Relaxed crystal structures

LiFeAs (P4/nmm), relaxed in r2SCAN:
{"group": "P4/nmm", "origin": 2, "cell": {"a": 3.864, "c": 6.322}, "sites": [["Li", "2c", 0.25, 0.25, 0.3425], ["Fe", "2a", 0.75, 0.25, 0], ["As", "2c", 0.25, 0.25, 0.7628]]}

Gd2Re3Os (P63/mmc), relaxed in r2SCAN:
{"group": "P6_3/mmc", "cell": {"a": 5.31, "c": 9.132}, "sites": [["Gd", "4f", "1/3", "2/3", 0.0615], ["Re", "6h", 0.8301, 0.6602, 0.25], ["Os", "2a", 0, 0, 0]]}

Mn3Co4Si (I4/mmm), relaxed in r2SCAN:
{"group": "I4/mmm", "cell": {"a": 3.98, "c": 11.289}, "sites": [["Mn", "2a", 0, 0, 0], ["Mn", "4e", 0, 0, 0.2517], ["Co", "8g", 0, 0.5, 0.1223], ["Si", "2b", 0, 0, 0.5]]}

Mn3Co4Si (R-3m), relaxed in r2SCAN:
{"group": "R-3m", "cell": {"a": 3.981, "c": 19.537}, "sites": [["Si", "3a", 0, 0, 0], ["Mn", "3b", 0, 0, 0.5], ["Mn", "6c", 0, 0, 0.2505], ["Co", "6c", 0, 0, 0.1235], ["Co", "6c", 0, 0, 0.374]]}

GdNi2Ge2 (I4/mmm), relaxed in r2SCAN:
{"group": "I4/mmm", "cell": {"a": 4.061, "c": 9.77}, "sites": [["Gd", "2a", 0, 0, 0], ["Ni", "4d", 0, 0.5, 0.25], ["Ge", "4e", 0, 0, 0.3693]]}
